Relaxed surfaces of ZnSc3N2 (P63/mmc)

Miller indices refer to the conventional cell with roughly a = 3.2 Å, c = 19.5 Å. A slab's termination, or an adsorbate's site, needn't be the most stable one. Unless it was free, the lattice is the bulk crystal's, which may come from another functional.

A (0001) slab (4 N, 6 Sc and 2 Zn atoms, net moment 1.7 μB), relaxed in RPBE with the first 7 atoms held:
12
Lattice="3.2302 0 0 -1.6151 2.7974 0 0 0 32.2885" pbc="T T F"
N 0 1.865 11.34
Sc 1.615 0.932 12.526
Zn 0 0 14.938
Sc 1.615 0.932 17.35
N 0 1.865 18.537
Sc 0 0 19.888
N 1.615 0.932 21.24
Sc 0 1.865 7.493
N 1.615 0.932 8.615
Sc 0 0 10.007
Sc 0 1.865 22.409
Zn 0 0 24.721

A (0001) slab with H added as an adsorbate (1 H, 12 N, 18 Sc and 6 Zn atoms, net moment 4.7 μB), relaxed in RPBE with the first 27 atoms held:
37
Lattice="0 5.5948 0 -4.8452 2.7974 0 0 0 32.2885" pbc="T T F"
Zn 0 0 6.317
Zn -1.615 2.797 6.317
Zn -3.23 5.595 6.317
Sc -3.23 1.865 8.629
Sc 0 1.865 8.629
Sc -1.615 4.662 8.629
N -1.615 0.932 9.798
N -3.23 3.73 9.798
N 0 3.73 9.798
Sc 0 0 11.15
Sc -1.615 2.797 11.15
Sc -3.23 5.595 11.15
N -3.23 1.865 12.502
N 0 1.865 12.502
N -1.615 4.662 12.502
Sc -1.615 0.932 13.688
Sc -3.23 3.73 13.688
Sc 0 3.73 13.688
Zn 0 0 16.1
Zn -1.615 2.797 16.1
Zn -3.23 5.595 16.1
Sc -1.615 0.932 18.513
Sc -3.23 3.73 18.513
Sc 0 3.73 18.513
N -3.23 1.865 19.699
N 0 1.865 19.699
N -1.615 4.662 19.699
Sc 0 0 21.02
Sc -1.615 2.797 21.037
Sc -3.23 5.595 21.037
N -1.616 0.933 22.42
N -3.229 3.73 22.42
N 0 3.729 22.42
Sc 0 1.831 23.55
Sc -3.26 1.882 23.55
Sc -1.585 4.68 23.55
H 0 0 24.635

A (0001) slab with OH added as an adsorbate (1 H, 12 N, 1 O, 18 Sc and 6 Zn atoms, net moment 4.6 μB), relaxed in RPBE with the first 27 atoms held:
38
Lattice="0 5.5948 0 -4.8452 2.7974 0 0 0 32.2885" pbc="T T F"
Zn 0 0 6.317
Zn -1.615 2.797 6.317
Zn -3.23 5.595 6.317
Sc -3.23 1.865 8.629
Sc 0 1.865 8.629
Sc -1.615 4.662 8.629
N -1.615 0.932 9.798
N -3.23 3.73 9.798
N 0 3.73 9.798
Sc 0 0 11.15
Sc -1.615 2.797 11.15
Sc -3.23 5.595 11.15
N -3.23 1.865 12.502
N 0 1.865 12.502
N -1.615 4.662 12.502
Sc -1.615 0.932 13.688
Sc -3.23 3.73 13.688
Sc 0 3.73 13.688
Zn 0 0 16.1
Zn -1.615 2.797 16.1
Zn -3.23 5.595 16.1
Sc -1.615 0.932 18.513
Sc -3.23 3.73 18.513
Sc 0 3.73 18.513
N -3.23 1.865 19.699
N 0 1.865 19.699
N -1.615 4.662 19.699
Sc 0 0 21.037
Sc -1.615 2.797 21.037
Sc -3.23 5.595 21.017
N -3.23 3.739 22.423
N -4.837 6.523 22.423
N -1.623 6.523 22.423
Sc -4.809 4.683 23.552
Sc -1.651 4.683 23.552
Sc -3.23 7.418 23.552
O -3.23 5.595 24.845
H -3.23 5.596 25.812

A (0001) slab with N added as an adsorbate (13 N, 18 Sc and 6 Zn atoms, net moment 3.6 μB), relaxed in RPBE with the first 27 atoms held:
37
Lattice="0 5.5948 0 -4.8452 2.7974 0 0 0 32.2885" pbc="T T F"
Zn 0 0 6.317
Zn -1.615 2.797 6.317
Zn -3.23 5.595 6.317
Sc -3.23 1.865 8.629
Sc 0 1.865 8.629
Sc -1.615 4.662 8.629
N -1.615 0.932 9.798
N -3.23 3.73 9.798
N 0 3.73 9.798
Sc 0 0 11.15
Sc -1.615 2.797 11.15
Sc -3.23 5.595 11.15
N -3.23 1.865 12.502
N 0 1.865 12.502
N -1.615 4.662 12.502
Sc -1.615 0.932 13.688
Sc -3.23 3.73 13.688
Sc 0 3.73 13.688
Zn 0 0 16.1
Zn -1.615 2.797 16.1
Zn -3.23 5.595 16.1
Sc -1.615 0.932 18.513
Sc -3.23 3.73 18.513
Sc 0 3.73 18.513
N -3.23 1.865 19.699
N 0 1.865 19.699
N -1.615 4.662 19.699
Sc 0 0 21.019
Sc -1.615 2.797 21.098
Sc -3.23 5.595 21.098
N -1.606 0.927 22.375
N -3.238 3.725 22.375
N 0 3.74 22.375
Sc -0.001 1.726 23.634
Sc -3.351 1.935 23.634
Sc -1.495 4.732 23.634
N 0 0 24.669

A (10-10) slab (16 N, 24 Sc and 8 Zn atoms, net moment 2.1 μB), relaxed in r2SCAN:
48
Lattice="3.1924 0 0 0 19.4434 0 0 0 28.7235" pbc="T T F"
Sc 1.596 2.497 8.55
Sc 1.596 7.225 8.55
Zn 0 4.861 9.232
N 0 1.319 9.331
N 0 8.402 9.331
Sc 1.596 0.008 10.308
Sc 1.596 9.713 10.308
Sc 0 2.49 11.189
Sc 0 7.231 11.189
N 0 11.026 11.16
N 0 18.139 11.16
Zn 1.596 4.861 11.259
Sc 1.596 12.221 11.999
Sc 1.596 16.944 11.999
N 1.596 1.283 12.07
N 1.596 8.439 12.07
Sc 0 9.731 12.999
Sc 0 19.434 12.999
Zn 0 14.583 13.096
Zn 0 4.861 13.253
Sc 1.596 2.509 13.938
Sc 1.596 7.212 13.938
N 1.596 11.067 13.883
N 1.596 18.098 13.883
N 0 1.345 14.841
N 0 8.376 14.841
Sc 0 12.231 14.785
Sc 0 16.934 14.785
Zn 1.596 14.583 15.471
Zn 1.596 4.861 15.627
Sc 1.596 0.009 15.725
Sc 1.596 9.712 15.725
Sc 0 2.499 16.724
Sc 0 7.223 16.724
N 0 11.005 16.654
N 0 18.16 16.654
Sc 1.596 12.212 17.535
Zn 0 14.583 17.465
Sc 1.596 16.953 17.535
N 1.596 1.304 17.564
N 1.596 8.417 17.564
Sc 0 9.73 18.416
Sc 0 19.435 18.416
N 1.596 11.041 19.393
N 1.596 18.124 19.393
Zn 1.596 14.583 19.492
Sc 0 12.219 20.173
Sc 0 16.946 20.173

A (0001) slab (4 N, 6 Sc and 2 Zn atoms, net moment 1.9 μB), relaxed in r2SCAN with the first 5 atoms held:
12
Lattice="3.1924 0 0 -1.5962 2.7647 0 0 0 32.0074" pbc="T T F"
Sc 0 0 12.311
N 1.596 0.922 13.642
Sc 0 1.843 14.836
Zn 0 0 17.172
Sc 0 1.843 19.508
Zn 0 0 7.576
Sc 1.596 0.922 9.8
N 0 1.843 10.976
N 1.596 0.922 20.712
Sc 0 0 22.016
N 0 1.843 23.388
Sc 1.596 0.922 24.515

A (10-11) slab (16 N, 24 Sc and 8 Zn atoms, net moment 1.5 μB), relaxed in r2SCAN with the first 24 atoms held:
48
Lattice="3.1924 0 0 1.5962 19.639 0 0 0 28.7132" pbc="T T F"
N 3.192 10.423 11.971
Sc 1.596 18.861 12.24
N 1.596 7.659 12.509
Zn 3.192 4.034 12.924
N 3.192 17.413 12.965
Sc 1.596 11.476 13.052
Sc 1.596 1.592 13.508
Sc 3.192 8.846 13.609
Sc 1.596 16.101 13.709
Sc 1.596 6.217 14.166
N 3.192 0.28 14.252
Zn 3.192 13.659 14.293
N 1.596 10.034 14.708
Sc 3.192 18.471 14.977
N 3.192 7.27 15.246
Zn 1.596 3.645 15.662
N 1.596 17.024 15.702
Sc 3.192 11.087 15.789
Sc 3.192 1.202 16.245
Sc 1.596 8.457 16.346
Sc 3.192 15.712 16.447
Sc 3.192 5.828 16.903
Zn 1.596 13.27 17.03
N 3.192 19.529 16.989
Sc 1.596 2.302 8.148
N 3.192 1.04 8.776
Sc 1.596 7.085 8.815
Zn 3.192 4.623 8.962
Sc 3.192 19.252 9.574
N 3.192 8.091 9.785
N 1.596 17.831 10.247
Sc 3.192 1.951 10.774
Zn 1.596 4.316 10.916
Sc 3.192 16.565 10.941
Sc 1.596 9.269 10.964
Sc 3.192 6.644 11.433
N 1.596 0.628 11.492
Zn 1.596 14.16 11.858
N 3.192 9.608 17.451
Sc 1.596 18.107 17.623
N 1.596 6.913 17.951
N 3.192 16.642 18.429
Sc 1.596 10.706 18.481
Sc 3.192 8.067 18.972
Sc 1.596 15.407 19.114
Zn 3.192 12.882 19.5
N 1.596 9.263 20.171
Sc 3.192 10.256 21.076

A (10-12) slab (16 N, 24 Sc and 8 Zn atoms, net moment 0.6 μB), relaxed in r2SCAN with the first 18 atoms held:
48
Lattice="3.1924 0 0 0 20.2143 0 0 0 27.8047" pbc="T T F"
N 0 19.478 12.05
Sc 1.596 10.519 12.377
Sc 0 7.838 12.573
Sc 1.596 17.946 12.573
Sc 1.596 5.158 12.769
N 0 16.414 13.095
Sc 1.596 15.013 13.655
N 1.596 8.866 13.823
Zn 1.596 2.407 13.902
Zn 0 12.514 13.902
N 0 6.054 13.982
Sc 0 20.122 14.15
N 1.596 18.721 14.71
Sc 0 9.763 15.036
Sc 1.596 7.082 15.232
Sc 0 17.189 15.232
Sc 0 4.402 15.428
N 1.596 15.657 15.754
Sc 1.596 6.706 7.638
N 0 7.556 8.666
Zn 1.596 3.913 8.826
Sc 0 1.372 8.9
N 1.596 0.057 9.42
Sc 1.596 8.587 10.028
Sc 0 18.745 10.017
Sc 0 5.901 10.15
N 1.596 17.232 10.464
Sc 0 15.87 10.968
Zn 0 3.151 11.215
N 0 9.547 11.194
N 1.596 6.837 11.319
Sc 1.596 0.718 11.525
Zn 1.596 13.348 11.536
Zn 0 1.572 16.268
Sc 0 14.203 16.28
N 0 8.083 16.486
N 1.596 5.373 16.611
Zn 1.596 11.77 16.59
Sc 1.596 19.265 16.837
N 0 17.903 17.341
Sc 1.596 9.02 17.655
Sc 0 6.334 17.777
Sc 1.596 16.39 17.788
N 0 14.864 18.385
Sc 1.596 13.548 18.904
Zn 0 11.008 18.979
N 1.596 7.364 19.139
Sc 0 8.215 20.167

A (10-17) slab (24 N, 36 Sc and 12 Zn atoms, net moment 3.7 μB), relaxed in r2SCAN with the first 26 atoms held:
72
Lattice="3.1924 0 0 1.5962 27.4332 0 0 0 26.2894" pbc="T T F"
Sc 3.192 2.99 11.001
N 3.192 0.746 11.369
Sc 1.596 12.641 11.506
Zn 1.596 23.077 11.491
N 3.192 14.138 11.696
Sc 1.596 26.033 11.833
Sc 1.596 15.731 11.981
Sc 1.596 5.429 12.129
N 3.192 17.324 12.267
Zn 1.596 8.385 12.471
Sc 1.596 18.821 12.456
N 1.596 3.283 12.593
Sc 1.596 1.039 12.961
N 3.192 26.229 13.328
Sc 3.192 10.691 13.466
Zn 3.192 21.126 13.451
N 1.596 12.187 13.655
Sc 3.192 24.082 13.792
Sc 3.192 13.781 13.941
Sc 3.192 3.479 14.089
N 1.596 15.374 14.226
Zn 3.192 6.435 14.431
Sc 3.192 16.87 14.415
N 3.192 1.332 14.553
Sc 1.596 26.522 14.92
N 1.596 24.279 15.288
Sc 1.596 16.664 7.643
N 3.192 4.435 7.719
N 3.192 18.057 7.83
Sc 3.192 2.579 7.961
Sc 1.596 9.136 8.147
Sc 1.596 19.614 8.171
N 3.192 21.206 8.341
Sc 1.596 22.616 8.483
Zn 1.596 25.919 8.566
Sc 1.596 5.108 8.784
Zn 1.596 12.118 8.772
N 1.596 7.342 8.923
N 1.596 2.556 9.385
Sc 3.192 14.585 9.545
N 1.596 16.078 9.697
Sc 1.596 0.51 9.912
Zn 3.192 24.522 9.951
Sc 3.192 17.686 10.061
Sc 3.192 7.382 10.211
Zn 3.192 10.472 10.278
N 1.596 19.282 10.3
Sc 3.192 20.819 10.534
N 3.192 5.256 10.719
Sc 1.596 8.699 15.396
N 3.192 10.236 15.635
Zn 1.596 19.11 15.658
Sc 1.596 22.107 15.765
Sc 1.596 11.825 15.862
Sc 1.596 1.528 16.044
Zn 1.596 4.995 15.975
N 3.192 13.434 16.225
Sc 1.596 14.923 16.374
N 3.192 26.85 16.593
Sc 3.192 24.579 16.842
Zn 3.192 17.368 17.155
Zn 3.192 3.585 17.341
N 3.192 22.384 17.335
Sc 3.192 6.902 17.45
N 1.596 8.312 17.591
Sc 3.192 9.905 17.76
Sc 3.192 20.281 17.874
Sc 1.596 26.844 18.037
N 1.596 11.464 18.1
Sc 3.192 12.854 18.28
N 1.596 24.861 18.292
Sc 1.596 22.893 18.78

A (10-18) slab (24 N, 36 Sc and 12 Zn atoms, net moment 4.4 μB), relaxed in r2SCAN with the first 26 atoms held:
72
Lattice="3.1924 0 0 0 29.4489 0 0 0 25.3856" pbc="T T F"
Sc 1.596 13.812 10.634
Sc 0 5.633 11.101
Sc 0 27.844 11.243
N 1.596 7.114 11.389
N 0 25.672 11.563
Zn 0 1.322 11.78
Sc 0 8.684 11.78
Zn 0 16.047 11.78
Sc 0 23.409 11.78
N 0 21.146 11.998
N 1.596 10.255 12.171
Sc 0 18.973 12.318
Sc 0 11.736 12.459
Sc 1.596 3.557 12.926
Sc 1.596 25.768 13.068
N 0 5.037 13.215
N 1.596 23.595 13.388
Sc 1.596 6.608 13.605
Zn 1.596 13.97 13.605
Sc 1.596 21.332 13.605
Zn 1.596 28.695 13.605
N 1.596 19.07 13.823
N 0 8.179 13.996
Sc 1.596 16.897 14.143
Sc 1.596 9.659 14.285
Sc 0 1.48 14.752
Sc 0 2.198 7.385
Sc 0 9.877 7.505
N 1.596 11.255 7.774
N 0 0.3 8.042
Sc 0 12.784 8.209
Zn 0 5.225 8.341
Sc 0 27.518 8.262
N 1.596 14.366 8.492
N 0 25.384 8.497
Sc 0 23.377 8.622
Sc 0 15.766 8.737
Zn 0 19.079 9.093
Sc 1.596 7.688 9.269
Sc 1.596 0.478 9.38
N 0 9.163 9.518
Zn 1.596 3.472 9.662
N 1.596 27.731 9.659
Sc 1.596 10.743 9.985
Sc 1.596 25.511 9.953
N 1.596 23.228 10.06
N 0 12.314 10.318
Zn 1.596 17.563 10.333
Sc 1.596 21.076 10.477
Sc 0 23.665 14.909
N 1.596 2.979 15.068
Zn 0 27.179 15.052
N 0 21.513 15.326
Sc 0 4.55 15.401
Sc 0 19.231 15.433
Zn 0 11.821 15.724
N 0 17.011 15.726
N 1.596 6.129 15.868
Sc 0 14.814 16.005
Sc 0 7.604 16.116
Zn 1.596 25.662 16.292
Sc 1.596 28.975 16.649
Sc 1.596 21.364 16.764
N 0 0.927 16.893
N 1.596 19.358 16.888
Zn 1.596 10.067 17.045
Sc 1.596 17.223 17.124
Sc 1.596 2.508 17.177
N 1.596 14.993 17.343
N 0 4.038 17.612
Sc 1.596 5.416 17.881
Sc 1.596 13.094 18

A (10-17) slab (24 N, 36 Sc and 12 Zn atoms, net moment 4.1 μB), relaxed in r2SCAN with the first 27 atoms held:
72
Lattice="3.1924 0 0 1.5962 27.4332 0 0 0 26.5347" pbc="T T F"
N 3.192 4.647 11.247
Sc 1.596 16.542 11.384
Zn 1.596 26.978 11.369
N 3.192 18.038 11.573
Sc 3.192 2.5 11.711
Sc 1.596 19.632 11.859
Sc 1.596 9.33 12.007
N 3.192 21.225 12.144
Zn 1.596 12.286 12.349
Sc 1.596 22.721 12.334
N 1.596 7.183 12.471
Sc 1.596 4.94 12.839
N 1.596 2.697 13.206
Sc 3.192 14.592 13.344
Zn 3.192 25.027 13.328
N 1.596 16.088 13.533
Sc 1.596 0.55 13.67
Sc 3.192 17.681 13.818
Sc 3.192 7.38 13.967
N 1.596 19.275 14.104
Zn 3.192 10.335 14.308
Sc 3.192 20.771 14.293
N 3.192 5.233 14.431
Sc 3.192 2.99 14.798
N 3.192 0.746 15.166
Sc 1.596 12.641 15.303
Zn 1.596 23.077 15.288
Sc 1.596 20.57 7.519
N 3.192 21.963 7.706
Sc 3.192 6.419 7.836
Sc 1.596 12.958 7.95
Sc 1.596 23.521 8.045
N 3.192 25.117 8.217
Zn 3.192 2.446 8.405
Sc 1.596 26.53 8.363
Zn 1.596 16.004 8.639
N 1.596 11.144 8.772
Sc 1.596 9.007 8.94
N 1.596 6.58 9.22
Sc 3.192 18.487 9.42
N 1.596 19.979 9.572
Zn 1.596 1.046 9.789
Sc 1.596 4.431 9.788
Sc 3.192 21.59 9.938
Sc 3.192 11.357 10.094
Zn 3.192 14.361 10.091
N 1.596 23.189 10.173
Sc 3.192 24.725 10.404
N 3.192 9.15 10.463
Sc 3.192 6.907 10.872
N 3.192 14.159 15.524
Sc 1.596 15.749 15.746
Sc 1.596 26.019 15.68
Sc 1.596 5.445 15.913
Zn 1.596 8.903 15.86
N 3.192 17.359 16.109
Sc 1.596 18.853 16.254
N 1.596 3.349 16.462
Sc 1.596 1.087 16.758
Zn 3.192 21.394 16.959
Zn 3.192 7.49 17.225
N 3.192 26.339 17.221
Sc 3.192 10.817 17.327
N 1.596 12.23 17.478
Sc 3.192 13.828 17.656
Sc 3.192 3.367 17.911
N 1.596 15.384 17.988
N 3.192 1.422 18.169
Sc 3.192 16.775 18.164
Sc 3.192 24.187 18.196
Sc 1.596 26.739 18.633
N 1.596 24.825 19.16

A (10-16) slab (20 N, 30 Sc and 10 Zn atoms, net moment 5 μB), relaxed in r2SCAN with the first 34 atoms held:
60
Lattice="3.1924 0 0 0 25.5581 0 0 0 29.6228" pbc="T T F"
Sc 0 3.082 11.771
N 1.596 7.81 12.17
Sc 0 15.263 12.472
N 1.596 16.77 12.546
Sc 1.596 5.601 12.708
Sc 0 18.38 12.708
N 1.596 19.991 12.871
Sc 0 21.497 12.945
N 1.596 3.393 13.247
Sc 0 8.12 13.646
Zn 0 11.094 13.76
Zn 1.596 23.873 13.76
Sc 1.596 1.288 13.874
N 0 6.016 14.273
Sc 1.596 13.469 14.575
N 0 14.976 14.649
Sc 0 3.807 14.811
Sc 1.596 16.586 14.811
N 0 18.196 14.974
Sc 1.596 19.703 15.048
N 0 1.598 15.35
Sc 1.596 6.326 15.749
Zn 1.596 9.299 15.863
Zn 0 22.078 15.863
Sc 0 25.052 15.977
N 1.596 4.221 16.376
Sc 0 11.675 16.678
N 1.596 13.181 16.752
Sc 1.596 2.013 16.915
Sc 0 14.792 16.915
N 1.596 16.402 17.077
Sc 0 17.909 17.151
N 1.596 25.362 17.453
Sc 0 4.531 17.852
Sc 0 6.933 7.77
Zn 0 2.334 9.116
N 1.596 7.072 9.083
Sc 1.596 4.873 9.641
Zn 1.596 0.908 10.641
Sc 0 7.377 10.736
N 0 5.229 11.125
Zn 0 25.046 12.139
Zn 0 7.783 17.678
N 0 2.388 18.495
Sc 1.596 9.903 18.788
Sc 0 0.234 18.89
N 0 11.42 18.885
Sc 1.596 13.007 18.979
Zn 1.596 6.562 19.235
N 0 14.635 19.216
Sc 1.596 16.086 19.239
Sc 1.596 2.73 19.983
N 1.596 0.541 20.543
Zn 0 5.17 20.71
Sc 0 8.25 20.931
N 1.596 9.66 20.989
Sc 0 11.257 21.041
N 1.596 12.829 21.26
Sc 0 14.214 21.317
Sc 0 0.68 21.86

A (10-13) slab (20 N, 30 Sc and 10 Zn atoms, net moment 4.1 μB), relaxed in r2SCAN with the first 33 atoms held:
60
Lattice="3.1924 0 0 1.5962 21.1385 0 0 0 30.444" pbc="T T F"
N 1.596 16.299 11.733
Zn 1.596 12.328 12.043
Sc 3.192 14.839 12.112
Sc 1.596 4.089 12.536
Sc 3.192 6.773 12.679
Sc 1.596 9.456 12.822
Sc 1.596 19.845 13.246
Zn 1.596 1.217 13.315
N 3.192 18.385 13.625
N 3.192 4.825 13.852
N 1.596 7.635 14.049
Sc 1.596 16.799 13.95
N 3.192 15.214 14.276
Zn 3.192 11.244 14.586
Sc 1.596 13.754 14.655
Sc 3.192 3.004 15.079
Sc 1.596 5.688 15.222
Sc 3.192 8.372 15.365
Sc 3.192 18.76 15.789
Zn 3.192 0.132 15.858
N 1.596 17.3 16.168
N 1.596 3.741 16.395
Sc 3.192 15.715 16.493
N 3.192 6.55 16.592
N 1.596 14.129 16.819
Zn 1.596 10.159 17.129
Sc 3.192 12.669 17.198
Sc 1.596 1.919 17.622
Sc 3.192 4.603 17.765
Sc 1.596 7.287 17.908
Sc 1.596 17.675 18.332
Zn 3.192 20.186 18.401
N 3.192 16.215 18.711
Sc 1.596 6.366 7.576
N 3.192 6.975 8.785
Zn 1.596 2.742 9.542
Sc 3.192 5.138 9.998
Sc 1.596 7.811 10.255
Sc 3.192 20.773 10.686
N 1.596 19.421 11.075
Zn 3.192 1.985 11.342
N 1.596 5.907 11.302
N 3.192 8.624 11.535
Sc 3.192 17.825 11.488
N 3.192 2.742 18.916
Sc 1.596 14.598 18.99
N 1.596 5.435 19.137
N 3.192 13.022 19.369
Sc 1.596 11.506 19.695
Zn 3.192 9.04 19.775
Sc 1.596 3.536 20.196
Sc 3.192 6.215 20.42
Sc 3.192 16.428 20.851
N 1.596 15.064 21.206
Sc 3.192 13.486 21.461
N 3.192 4.382 21.681
N 1.596 11.919 21.876
Zn 1.596 8.01 21.992
Sc 3.192 10.547 22.235
Sc 1.596 5.088 22.811

A (10-16) slab (20 N, 30 Sc and 10 Zn atoms, net moment 4.4 μB), relaxed in r2SCAN with the first 24 atoms held:
60
Lattice="3.1924 0 0 0 25.5581 0 0 0 25.1143" pbc="T T F"
Sc 1.596 2.737 10.727
Zn 1.596 5.71 10.841
Zn 0 18.49 10.841
Sc 0 21.463 10.955
N 1.596 0.632 11.355
Sc 0 8.086 11.657
N 1.596 9.592 11.73
Sc 0 11.203 11.893
Sc 1.596 23.982 11.893
N 1.596 12.813 12.056
Sc 0 14.32 12.13
N 1.596 21.773 12.432
Sc 0 0.943 12.831
Zn 0 3.916 12.945
Zn 1.596 16.695 12.945
Sc 1.596 19.669 13.059
N 0 24.396 13.458
Sc 1.596 6.291 13.76
N 0 7.798 13.834
Sc 1.596 9.408 13.996
Sc 0 22.187 13.996
N 0 11.019 14.159
Sc 1.596 12.525 14.233
N 0 19.979 14.535
Sc 0 11.821 7.491
N 1.596 13.222 7.569
Sc 1.596 1.74 7.785
Sc 0 14.796 7.805
N 1.596 16.408 7.88
Sc 0 17.817 7.967
N 1.596 25.363 8.403
Sc 0 4.439 8.562
Sc 1.596 23.374 8.857
Zn 0 7.362 8.985
Zn 1.596 20.093 8.995
N 0 2.364 9.186
Sc 1.596 9.886 9.544
N 0 11.375 9.583
Sc 0 0.195 9.821
Sc 1.596 13.006 9.831
N 0 14.609 9.943
Sc 1.596 16.147 10.088
N 0 23.547 10.277
Zn 1.596 2.593 14.61
Sc 1.596 24.738 14.895
Sc 0 17.899 15.148
Zn 0 14.805 15.25
N 1.596 22.754 15.586
Sc 0 4.629 15.913
N 1.596 6.046 15.952
Sc 0 7.669 16.02
Zn 0 1.292 16.082
N 1.596 9.229 16.221
Sc 0 10.679 16.311
N 1.596 18.012 16.428
Sc 1.596 20.269 16.399
Zn 1.596 13.277 16.892
Sc 0 22.85 17.005
Sc 1.596 16.268 17.303
N 0 21.027 17.416

A (10-15) slab (20 N, 30 Sc and 10 Zn atoms, net moment 4.9 μB), relaxed in r2SCAN with the first 36 atoms held:
60
Lattice="3.1924 0 0 1.5962 23.8565 0 0 0 30.2973" pbc="T T F"
N 3.192 6.872 11.937
Sc 1.596 2.128 11.957
Zn 3.192 23.012 12.105
Sc 3.192 4.719 12.668
Zn 1.596 10.283 13.232
N 3.192 2.567 13.4
Sc 1.596 7.311 13.38
Sc 3.192 12.721 13.834
N 1.596 14.228 13.775
Sc 3.192 15.847 13.795
N 1.596 17.465 13.815
Sc 3.192 18.972 13.756
Sc 3.192 0.526 14.21
N 1.596 5.27 14.191
Zn 1.596 21.41 14.358
Sc 1.596 3.117 14.922
Zn 3.192 8.681 15.485
Sc 3.192 5.709 15.634
N 1.596 0.965 15.653
N 3.192 12.626 16.028
Sc 1.596 14.245 16.048
Sc 1.596 17.37 16.009
Sc 1.596 11.119 16.088
N 3.192 15.863 16.068
N 3.192 3.668 16.444
Sc 3.192 22.78 16.463
Zn 3.192 19.808 16.612
Sc 3.192 1.515 17.175
Zn 1.596 7.079 17.738
Sc 1.596 4.107 17.887
N 1.596 23.219 17.906
Sc 3.192 9.517 18.341
N 1.596 11.024 18.282
Sc 3.192 12.643 18.302
N 1.596 14.261 18.322
Sc 3.192 15.768 18.262
Sc 1.596 5.607 7.623
Zn 1.596 1.517 8.938
N 3.192 5.883 8.921
Sc 3.192 3.781 9.69
Zn 3.192 0.232 10.434
Sc 1.596 6.338 10.547
N 1.596 4.223 11.133
N 1.596 2.005 18.685
Sc 3.192 23.764 19.318
Sc 3.192 2.485 20.104
Zn 3.192 5.382 20.096
Sc 1.596 7.813 20.521
N 3.192 9.37 20.538
Sc 1.596 10.981 20.514
Sc 1.596 14.09 20.521
N 3.192 12.632 20.619
N 3.192 0.427 20.947
Zn 1.596 3.902 22.022
Sc 1.596 0.876 22.2
N 1.596 7.742 22.747
Sc 3.192 9.347 22.679
Sc 3.192 12.339 22.747
Sc 3.192 6.323 22.803
N 1.596 10.95 22.787

A (10-14) slab (20 N, 30 Sc and 10 Zn atoms, net moment 3.1 μB), relaxed in r2SCAN with the first 36 atoms held:
60
Lattice="3.1924 0 0 0 22.3683 0 0 0 30.2135" pbc="T T F"
N 0 7.785 11.759
Sc 1.596 3.066 12.256
Sc 0 20.007 12.35
N 1.596 18.513 12.56
Zn 1.596 0.125 12.704
Sc 0 5.717 12.704
Zn 1.596 11.309 12.704
Sc 0 16.901 12.704
N 1.596 15.289 12.847
Sc 0 13.795 13.057
Sc 1.596 8.367 13.151
N 0 3.649 13.648
N 1.596 6.418 14.163
Sc 0 1.7 14.66
Sc 1.596 18.64 14.753
N 0 17.146 14.964
Sc 1.596 4.35 15.107
Zn 0 9.942 15.107
Sc 1.596 15.534 15.107
Zn 0 21.126 15.107
N 0 13.922 15.25
Sc 1.596 12.428 15.461
Sc 0 7 15.554
N 1.596 2.282 16.051
N 0 5.051 16.566
Sc 1.596 0.333 17.063
Sc 0 17.273 17.156
N 1.596 15.779 17.367
Sc 0 2.983 17.51
Zn 1.596 8.575 17.51
Sc 0 14.167 17.51
Zn 1.596 19.759 17.51
N 1.596 12.555 17.653
Sc 0 11.061 17.864
Sc 1.596 5.633 17.957
N 0 0.915 18.454
Sc 1.596 6.043 7.585
N 0 6.481 8.861
Zn 1.596 2.192 9.353
Sc 0 4.512 9.832
Sc 1.596 7.107 10.422
Zn 0 0.888 10.943
N 1.596 5.066 11.244
N 1.596 3.624 18.964
Sc 1.596 15.856 19.565
Sc 1.596 1.6 19.802
N 0 14.402 19.815
Sc 1.596 12.749 19.876
Zn 0 7.133 20.022
N 0 11.144 20.064
Sc 1.596 9.595 20.204
Sc 0 4.246 20.325
N 0 2.281 21.372
Sc 0 14.327 21.958
Zn 1.596 5.852 22.091
N 1.596 12.945 22.14
Sc 0 11.342 22.196
N 1.596 9.748 22.425
Sc 1.596 2.855 22.573
Sc 0 8.342 22.623

A (10-16) slab (20 N, 30 Sc and 10 Zn atoms, net moment 4.6 μB), relaxed in r2SCAN with the first 22 atoms held:
60
Lattice="3.1924 0 0 0 25.5581 0 0 0 25.4163" pbc="T T F"
N 0 21.785 10.767
Sc 1.596 23.292 10.841
N 0 5.187 11.143
Sc 1.596 9.915 11.543
Zn 0 0.109 11.657
Zn 1.596 12.888 11.657
Sc 0 3.082 11.771
N 1.596 7.81 12.17
Sc 0 15.263 12.472
N 1.596 16.77 12.546
Sc 1.596 5.601 12.708
Sc 0 18.38 12.708
N 1.596 19.991 12.871
Sc 0 21.497 12.945
N 1.596 3.393 13.247
Sc 0 8.12 13.646
Zn 0 11.094 13.76
Zn 1.596 23.873 13.76
Sc 1.596 1.288 13.874
N 0 6.016 14.273
Sc 1.596 13.469 14.575
N 0 14.976 14.649
Sc 0 6.474 7.631
N 1.596 11.11 8.128
Sc 0 18.977 8.312
Zn 0 2.81 8.388
N 1.596 20.385 8.382
Sc 1.596 9.203 8.534
Sc 0 21.95 8.596
N 1.596 23.564 8.661
Sc 0 24.989 8.709
N 1.596 6.835 8.951
Sc 0 11.722 9.087
Sc 1.596 4.791 9.737
Zn 0 14.585 9.843
Zn 1.596 1.548 9.914
N 0 9.525 10.058
Sc 1.596 17.063 10.366
N 0 18.555 10.407
Sc 0 7.375 10.61
Sc 1.596 20.172 10.65
Sc 0 3.828 14.806
Sc 1.596 16.589 14.766
N 0 18.206 15.009
Sc 1.596 19.698 15.05
N 0 1.678 15.358
Zn 1.596 9.654 15.502
Zn 0 22.176 15.573
Sc 1.596 6.412 15.679
Sc 0 25.039 16.329
N 1.596 4.368 16.466
Sc 0 11.772 16.707
N 1.596 13.197 16.755
Sc 0 14.811 16.82
Sc 1.596 2 16.882
Zn 0 8.393 17.029
N 1.596 16.376 17.034
Sc 0 17.784 17.104
N 1.596 0.092 17.288
Sc 0 4.729 17.785
